Relaxed structures from a DFT study of a free-standing (011) film of 8 cation layers cut from polar orthorhombic (Pca21) Hf0.5Zr0.5O2; polar axis c, Hf and Zr in alternate planes, at -1.5% biaxial strain, bare, faces named by its polarization as cut

They can include metastable forms, forms that only their symmetry keeps from distorting, and reference structures, such as a clean host or a free molecule. Many lattices were held, and may come from another functional. Learned potentials proposed many of the starting structures, and made any amorphous part.

A bulk crystal (2 Hf, 8 O and 2 Zr atoms), relaxed in r2SCAN+rVV10 with the lattice of the film's plane held:
12
Lattice="5.1694 0 0 0.0179 7.0347 0 0.0011 3.5103 3.6202" pbc="T T T"
Zr 2.443 1.823 0.038
O 1.373 3.685 0.125
O 4.501 6.407 0.141
O 1.906 6.89 0.669
O 3.813 1.625 1.659
Zr 5.018 3.479 1.716
O 1.238 1.913 1.949
O 3.241 4.63 1.919
Hf 0.18 7.11 1.856
O 0.668 5.154 2.49
O 3.967 6.905 3.452
Hf 2.775 8.743 3.52

A film (8 Hf, 32 O and 8 Zr atoms), relaxed in r2SCAN+rVV10:
48
Lattice="5.1694 0 0 0.0179 7.0347 0 0 0 27.2" pbc="T T F"
O 2.377 1.586 7
O 2.369 5.15 7.004
O 5.097 1.594 7.068
O 5.102 5.144 7.08
Zr 1.217 3.358 7.387
Hf 1.226 6.895 7.412
Hf 3.748 1.602 8.582
Zr 3.745 5.132 8.578
O 2.618 3.353 8.832
O 2.607 6.903 8.875
O 5.13 3.348 8.984
O 5.124 6.902 8.984
O 4.094 1.628 10.733
O 4.126 5.109 10.742
O 1.481 5.107 10.843
O 1.441 1.624 10.867
Hf 0.392 3.376 11.077
Zr 0.423 6.877 11.076
Zr 2.88 1.614 12.404
Hf 2.911 5.116 12.398
O 1.814 3.385 12.64
O 1.859 6.868 12.614
O 4.339 3.38 12.707
O 4.371 6.867 12.716
O 3.412 1.594 14.494
O 3.396 5.14 14.485
O 0.767 1.589 14.561
O 0.739 5.139 14.587
Zr 4.87 3.358 14.797
Hf 4.858 6.892 14.803
Hf 2.189 1.598 16.123
Zr 2.176 5.13 16.125
O 1.14 3.349 16.334
O 1.118 6.901 16.358
O 3.656 3.345 16.468
O 3.643 6.899 16.458
O 2.621 1.625 18.217
O 2.646 5.106 18.216
O 5.163 5.105 18.325
O 5.133 1.62 18.369
Hf 4.004 3.371 18.619
Zr 4.025 6.876 18.621
Zr 1.366 1.615 19.814
Hf 1.374 5.113 19.788
O 2.655 3.38 20.132
O 2.668 6.864 20.12
O 0.206 3.388 20.2
O 0.231 6.858 20.196
